Relaxed surfaces of TcZr8 (R32)

Miller indices refer to the conventional cell with roughly a = 8.7 Å, c = 9.2 Å. A slab's termination, or an adsorbate's site, needn't be the most stable one. Unless it was free, the lattice is the bulk crystal's, which may come from another functional.

A (10-11) slab (3 Tc and 24 Zr atoms), relaxed in r2SCAN with the first 12 atoms held:
27
Lattice="5.8704 0 0 -0.5844 5.8412 0 0 0 31.3169" pbc="T T F"
Zr 0.876 0.968 12.206
Zr 2.721 4.997 12.184
Zr -0.345 3.863 13.305
Zr 4.702 0.699 14.427
Zr 2.657 2.936 14.405
Zr 1.182 5.671 15.205
Zr 0.227 2.757 16.208
Tc 4.117 4.55 16.208
Zr 3.294 1.517 17.212
Zr 0.292 0.322 18.011
Zr 2.137 4.352 17.989
Zr 4.941 3.217 19.111
Zr 0.114 4.482 7.671
Zr 4.931 1.37 8.275
Zr 3.312 4.041 8.829
Zr 1.995 0.593 9.332
Zr 0.514 3.387 10.332
Tc 4.717 5.663 10.364
Zr 3.756 2.127 11.301
Zr 1.969 2.093 19.994
Zr 4.358 0.209 20.415
Zr 0.815 4.985 20.993
Tc 3.398 3.641 21.666
Zr -0.075 2.244 22.243
Zr 2.835 1.068 22.917
Zr 4.846 5.119 23.325
Zr 1.858 3.976 23.795

A (10-10) slab (5 Tc and 40 Zr atoms), relaxed in r2SCAN with the first 9 atoms held:
45
Lattice="8.7054 0 0 0 9.0995 0 0 0 25.4517" pbc="T T F"
Zr 1.336 6.066 12.526
Zr 1.682 0 12.726
Tc 4.353 0 12.726
Zr 7.281 1.517 12.679
Zr 4.353 2.827 12.726
Zr 7.201 4.55 12.726
Zr 4.353 6.273 12.726
Zr 7.281 7.583 12.773
Zr 1.336 3.033 12.926
Zr 6.919 1.559 7.745
Zr 1.846 3.292 7.65
Zr 7.103 7.681 7.733
Zr 4.252 8.954 7.713
Zr 1.219 0.351 7.916
Zr 7.492 4.566 7.938
Zr 4.398 5.236 7.853
Tc 4.363 2.499 8.014
Zr 1.355 6.344 7.996
Zr 0.029 2.527 10.073
Zr 5.741 3.362 10.081
Zr 3.064 7.561 10.122
Zr 2.974 1.508 10.153
Tc 0.016 5.374 10.183
Zr 6.074 6.289 10.172
Zr 0.006 8.204 10.224
Zr 5.794 0.237 10.324
Zr 2.793 4.53 10.287
Zr 5.794 8.862 15.128
Zr 0.006 0.895 15.227
Zr 2.793 4.57 15.165
Zr 3.064 1.538 15.329
Zr 6.074 2.811 15.28
Tc 0.016 3.725 15.269
Zr 2.974 7.592 15.299
Zr 5.741 5.737 15.371
Zr 0.029 6.572 15.379
Tc 4.363 6.601 17.438
Zr 1.355 2.755 17.455
Zr 7.492 4.533 17.514
Zr 1.219 8.749 17.536
Zr 4.398 3.863 17.599
Zr 4.252 0.146 17.739
Zr 7.103 1.418 17.719
Zr 6.919 7.54 17.707
Zr 1.846 5.807 17.801

A (11-23) slab (5 Tc and 40 Zr atoms), relaxed in r2SCAN with the first 11 atoms held:
45
Lattice="5.8704 0 0 0.5844 13.6267 0 0 0 26.0851" pbc="T T F"
Zr 1.396 10.462 11.119
Zr 0.876 2.366 12.477
Tc 5.286 11.4 12.647
Zr 3.241 6.807 12.816
Zr 6.11 8.229 13.031
Zr 3.878 3.673 13.077
Zr 2.351 12.842 13.077
Zr 4.702 0.333 13.41
Zr 3.305 9.778 13.41
Zr 0.812 5.177 13.608
Zr 0.876 10.708 14.966
Zr 2.038 12.865 7.793
Zr 0.695 5.645 7.995
Zr 4.425 0.427 8.068
Zr 3.692 6.831 8.206
Zr 2.582 9.777 8.238
Zr 1.16 2.237 8.292
Zr 4.083 3.68 8.294
Tc 5.996 8.218 8.347
Zr 5.652 11.005 8.342
Zr 1.656 7.553 10.308
Tc 5.429 2.961 10.361
Zr 3.87 12.069 10.415
Zr 2.191 4.464 10.467
Zr 4.5 8.964 10.495
Zr 0.73 13.622 10.517
Zr 3.086 1.53 10.575
Zr 5.105 5.709 10.682
Tc 4.456 6.107 14.91
Zr 5.644 2.914 15.501
Zr 1.862 7.507 15.615
Zr 3.929 11.943 15.624
Zr 2.97 1.359 15.767
Zr 4.84 8.627 15.987
Zr 0.932 13.46 15.976
Zr 2.748 4.416 16.18
Zr 5.804 5.549 17.074
Zr 2.658 9.891 17.632
Tc 4.662 0.502 17.925
Zr 5.637 11.382 18
Zr 1.044 2.138 18.057
Zr 3.369 6.905 18.117
Zr 4.065 2.998 18.302
Zr 2.898 13.064 18.337
Zr 0.467 8.175 18.565

A (01-12) slab (3 Tc and 24 Zr atoms), relaxed in r2SCAN with the first 9 atoms held:
27
Lattice="5.8704 0 0 0 8.7054 0 0 0 25.4909" pbc="T T F"
Tc 5.286 4.353 11.395
Zr 2.351 5.857 11.395
Zr 5.286 7.024 11.395
Zr 3.305 3.017 12.591
Zr 0.239 1.424 12.67
Zr 3.241 0 12.871
Zr 0.876 4.353 13.815
Zr 3.878 5.777 14.016
Zr 0.812 7.37 14.096
Zr 5.59 2.628 7.276
Zr 2.546 1.405 7.639
Tc 0.176 0.268 8.096
Zr 3.821 7.428 8.588
Zr 0.765 6.059 8.689
Zr 4.057 4.365 9.174
Zr 1.19 3.058 9.875
Zr 4.459 1.457 10.003
Zr 1.628 0.022 10.248
Tc 4.421 8.556 15.118
Zr 1.828 1.384 15.347
Zr 4.813 2.61 15.362
Zr 5.531 5.641 16.492
Zr 2.595 4.246 16.569
Zr 2.774 7.346 16.801
Zr 5.805 0.06 17.288
Zr 3.302 1.611 17.875
Zr 0.379 2.928 17.988
